Relaxed structures from a DFT study of the gas-phase ligand exchange BBr3 + SiH3N(CH3)2 → BBr2N(CH3)2 + SiH3Br

They can include metastable forms and fragments. Learned potentials proposed many of the starting structures.

A free molecule (1 B, 2 Br, 2 C, 6 H and 1 N atoms, singlet), relaxed in ωB97X-D3(BJ):
12
pbc="F F F"
C -0.161 -1.376 -0.07
H 0.509 -1.895 -0.762
H -0.009 -1.781 0.945
H -1.204 -1.575 -0.367
N 0.096 0.06 -0.077
C -0.786 0.775 0.84
H -1.839 0.609 0.558
H -0.579 1.85 0.821
H -0.642 0.403 1.868
B 1.059 0.672 -0.861
Br 2.199 -0.322 -2.063
Br 1.357 2.581 -0.831

The reactants' complex (1 B, 3 Br, 2 C, 9 H, 1 N and 1 Si atoms, singlet), relaxed in ωB97X-D3(BJ):
17
pbc="F F F"
Br -2.844 0.315 -0.968
B -0.936 -0.147 -1.31
Br -0.73 -2.079 -1.818
Br -0.19 1.009 -2.756
C -0.695 -0.64 1.205
H -1.615 -0.114 1.486
H -0.936 -1.671 0.924
H 0.011 -0.633 2.049
N -0.072 0.058 0.037
C 0.066 1.507 0.387
H 0.515 1.596 1.384
H 0.697 2.009 -0.354
H -0.933 1.963 0.377
Si 1.603 -0.688 -0.174
H 1.552 -2.085 0.287
H 2.411 0.105 0.787
H 2.096 -0.507 -1.545
